Relaxed structures from a DFT study of interstitial B at the 1/2⟨110⟩ edge dislocation in Rh (Fm-3m)

They can include metastable forms and reference structures, such as a clean host or a free molecule. Learned potentials proposed many of the starting structures, and made any amorphous part.

The defect in the perfect supercell (BRh288), relaxed in PBEsol with the first 44 atoms held:
289
Lattice="21.3903 0 0 10.6951 19.6482 0 0 0 9.2623" pbc="T T T"
Rh 5.348 0 0
Rh 8.021 0 0
Rh 16.043 6.549 0
Rh 18.717 6.549 0
Rh 4.011 2.183 0.772
Rh 6.685 2.183 0.772
Rh 9.358 2.183 0.772
Rh 17.38 8.733 0.772
Rh 17.38 15.282 0.772
Rh 6.685 0 2.316
Rh 14.706 6.549 2.316
Rh 17.38 6.549 2.316
Rh 20.053 6.549 2.316
Rh 17.38 13.099 2.316
Rh 5.348 2.183 3.087
Rh 8.021 2.183 3.087
Rh 16.043 8.733 3.087
Rh 18.717 8.733 3.087
Rh 12.032 4.366 3.859
Rh 22.727 4.366 3.859
Rh 17.38 10.916 3.859
Rh 17.38 17.465 3.859
Rh 5.348 0 4.631
Rh 8.021 0 4.631
Rh 16.043 6.549 4.631
Rh 18.717 6.549 4.631
Rh 4.011 2.183 5.403
Rh 6.685 2.183 5.403
Rh 9.358 2.183 5.403
Rh 17.38 8.733 5.403
Rh 17.38 15.282 5.403
Rh 6.685 0 6.947
Rh 14.706 6.549 6.947
Rh 17.38 6.549 6.947
Rh 20.053 6.549 6.947
Rh 17.38 13.099 6.947
Rh 5.348 2.183 7.719
Rh 8.021 2.183 7.719
Rh 16.043 8.733 7.719
Rh 18.717 8.733 7.719
Rh 12.032 4.366 8.49
Rh 22.727 4.366 8.49
Rh 17.38 10.916 8.49
Rh 17.38 17.465 8.49
Rh 0.007 0.008 -0.001
Rh 2.677 0.002 0
Rh 10.693 0.002 0
Rh 13.363 0.008 -0.001
Rh 16.04 0.013 0
Rh 18.721 0.014 0
Rh 5.347 6.543 0.003
Rh 8.023 6.543 0.003
Rh 10.698 6.546 0.001
Rh 13.37 6.549 0
Rh 21.39 6.549 0
Rh 24.063 6.546 0.001
Rh 8.116 13.023 0.05
Rh 13.381 13.097 0.001
Rh 16.047 13.098 0.001
Rh 18.714 13.098 0
Rh 21.381 13.097 0.001
Rh 26.646 13.023 0.051
Rh 1.34 2.187 0.772
Rh 12.03 2.187 0.772
Rh 14.704 2.189 0.77
Rh 17.38 2.19 0.769
Rh 20.057 2.189 0.771
Rh 6.686 8.719 0.776
Rh 9.364 8.723 0.774
Rh 12.036 8.73 0.773
Rh 14.708 8.731 0.772
Rh 20.053 8.731 0.772
Rh 22.725 8.73 0.773
Rh 25.398 8.723 0.775
Rh 9.391 15.292 0.784
Rh 12.049 15.285 0.772
Rh 14.712 15.283 0.772
Rh 20.048 15.282 0.772
Rh 22.712 15.284 0.772
Rh 25.371 15.294 0.785
Rh 28.076 15.36 0.873
Rh 2.675 4.366 1.545
Rh 5.348 4.364 1.546
Rh 8.022 4.364 1.546
Rh 10.695 4.366 1.545
Rh 13.369 4.368 1.543
Rh 16.043 4.37 1.541
Rh 18.717 4.37 1.541
Rh 21.391 4.368 1.543
Rh 10.703 10.911 1.544
Rh 13.374 10.913 1.544
Rh 16.045 10.915 1.543
Rh 18.716 10.915 1.544
Rh 21.388 10.913 1.544
Rh 24.059 10.911 1.544
Rh 10.707 17.473 1.546
Rh 13.375 17.468 1.545
Rh 16.045 17.466 1.544
Rh 18.716 17.466 1.544
Rh 21.386 17.467 1.545
Rh 24.055 17.474 1.545
Rh 26.725 17.487 1.545
Rh 29.428 17.488 1.544
Rh 8.021 10.893 1.556
Rh 26.741 10.894 1.556
Rh 1.341 0.005 2.316
Rh 4.013 0.001 2.316
Rh 9.357 0.001 2.316
Rh 12.029 0.004 2.316
Rh 14.702 0.01 2.316
Rh 17.381 0.012 2.316
Rh 20.059 0.01 2.317
Rh 4.01 6.545 2.318
Rh 6.685 6.543 2.319
Rh 9.36 6.545 2.318
Rh 12.034 6.548 2.316
Rh 22.727 6.548 2.316
Rh 9.375 13.098 2.331
Rh 12.044 13.097 2.317
Rh 14.711 13.098 2.315
Rh 20.05 13.098 2.316
Rh 22.718 13.097 2.317
Rh 25.388 13.099 2.329
Rh 28.078 13.085 2.339
Rh 2.676 2.184 3.088
Rh 10.694 2.184 3.088
Rh 13.367 2.188 3.087
Rh 16.042 2.19 3.084
Rh 18.719 2.191 3.084
Rh 21.394 2.188 3.087
Rh 5.346 8.723 3.092
Rh 8.025 8.723 3.092
Rh 10.699 8.727 3.088
Rh 13.372 8.73 3.088
Rh 21.389 8.731 3.088
Rh 24.062 8.728 3.088
Rh 10.711 15.285 3.09
Rh 13.377 15.283 3.087
Rh 16.045 15.282 3.088
Rh 18.715 15.282 3.087
Rh 21.385 15.283 3.087
Rh 24.051 15.286 3.089
Rh 26.722 15.283 3.096
Rh 29.431 15.281 3.096
Rh 4.011 4.364 3.861
Rh 6.685 4.363 3.862
Rh 9.359 4.364 3.861
Rh 14.706 4.368 3.858
Rh 17.38 4.369 3.857
Rh 20.054 4.368 3.858
Rh 6.686 10.904 3.866
Rh 9.368 10.905 3.86
Rh 12.039 10.912 3.859
Rh 14.71 10.914 3.859
Rh 20.052 10.915 3.859
Rh 22.723 10.912 3.859
Rh 25.395 10.906 3.86
Rh 12.039 17.468 3.86
Rh 14.709 17.466 3.86
Rh 20.051 17.466 3.86
Rh 22.723 17.468 3.86
Rh 25.394 17.475 3.858
Rh 28.077 17.476 3.853
Rh 30.758 17.474 3.858
Rh 0.004 0.004 4.63
Rh 2.677 0.002 4.631
Rh 10.694 0.002 4.631
Rh 13.366 0.005 4.63
Rh 16.042 0.009 4.627
Rh 18.72 0.009 4.627
Rh 5.347 6.541 4.635
Rh 8.023 6.541 4.635
Rh 10.698 6.544 4.631
Rh 13.371 6.548 4.631
Rh 21.389 6.548 4.631
Rh 24.061 6.544 4.631
Rh 8.04 13.098 4.623
Rh 10.711 13.094 4.629
Rh 13.376 13.097 4.631
Rh 16.046 13.099 4.631
Rh 18.716 13.099 4.631
Rh 21.385 13.097 4.631
Rh 24.051 13.095 4.629
Rh 26.723 13.099 4.624
Rh 1.338 2.184 5.402
Rh 12.031 2.184 5.402
Rh 14.705 2.187 5.401
Rh 17.38 2.188 5.399
Rh 20.055 2.187 5.4
Rh 6.686 8.72 5.403
Rh 9.364 8.722 5.403
Rh 12.037 8.727 5.403
Rh 14.708 8.731 5.403
Rh 20.052 8.731 5.403
Rh 22.724 8.728 5.403
Rh 25.398 8.722 5.402
Rh 9.375 15.282 5.389
Rh 12.045 15.284 5.402
Rh 14.711 15.282 5.403
Rh 20.05 15.282 5.403
Rh 22.718 15.284 5.401
Rh 25.388 15.282 5.388
Rh 28.076 15.295 5.379
Rh 2.673 4.364 6.175
Rh 5.347 4.362 6.177
Rh 8.022 4.362 6.177
Rh 10.696 4.364 6.175
Rh 13.37 4.365 6.173
Rh 16.043 4.368 6.172
Rh 18.717 4.368 6.173
Rh 21.39 4.366 6.173
Rh 8.037 10.893 6.174
Rh 10.707 10.906 6.173
Rh 13.375 10.913 6.174
Rh 16.045 10.915 6.175
Rh 18.716 10.915 6.174
Rh 21.386 10.913 6.174
Rh 24.055 10.907 6.172
Rh 26.725 10.893 6.175
Rh 10.702 17.469 6.174
Rh 13.374 17.467 6.174
Rh 16.044 17.466 6.175
Rh 18.716 17.466 6.175
Rh 21.387 17.467 6.174
Rh 24.059 17.469 6.174
Rh 26.741 17.487 6.162
Rh 29.411 17.486 6.163
Rh 28.078 13.021 6.845
Rh 1.34 0.002 6.946
Rh 4.013 0.001 6.947
Rh 9.357 0.001 6.947
Rh 12.03 0.002 6.945
Rh 14.702 0.009 6.944
Rh 17.381 0.013 6.942
Rh 20.059 0.009 6.944
Rh 4.008 6.543 6.948
Rh 6.685 6.542 6.949
Rh 9.361 6.543 6.948
Rh 12.035 6.545 6.947
Rh 22.725 6.545 6.946
Rh 9.392 13.086 6.934
Rh 12.05 13.096 6.946
Rh 14.713 13.098 6.946
Rh 20.049 13.098 6.946
Rh 22.713 13.096 6.946
Rh 25.372 13.088 6.934
Rh 2.675 2.183 7.718
Rh 10.695 2.183 7.718
Rh 13.367 2.186 7.718
Rh 16.042 2.189 7.716
Rh 18.718 2.189 7.716
Rh 21.393 2.186 7.717
Rh 5.345 8.718 7.719
Rh 8.026 8.718 7.719
Rh 10.702 8.724 7.719
Rh 13.372 8.729 7.718
Rh 21.388 8.73 7.718
Rh 24.059 8.725 7.719
Rh 10.724 15.28 7.722
Rh 13.381 15.284 7.717
Rh 16.048 15.283 7.719
Rh 18.714 15.282 7.718
Rh 21.381 15.284 7.718
Rh 24.038 15.281 7.721
Rh 26.647 15.358 7.668
Rh 29.507 15.357 7.668
Rh 4.01 4.364 8.492
Rh 6.685 4.363 8.493
Rh 9.359 4.364 8.492
Rh 14.705 4.368 8.489
Rh 17.38 4.369 8.488
Rh 20.054 4.368 8.489
Rh 6.686 10.878 8.492
Rh 9.372 10.894 8.483
Rh 12.043 10.91 8.491
Rh 14.71 10.915 8.49
Rh 20.051 10.914 8.49
Rh 22.719 10.91 8.49
Rh 25.391 10.895 8.482
B 28.075 14.19 8.49
Rh 12.042 17.47 8.49
Rh 14.71 17.466 8.491
Rh 20.05 17.466 8.491
Rh 22.719 17.471 8.49
Rh 25.39 17.486 8.497
Rh 28.077 17.502 8.489
Rh 30.762 17.486 8.499
Rh 10.724 13.1 9.258
Rh 24.039 13.1 9.259
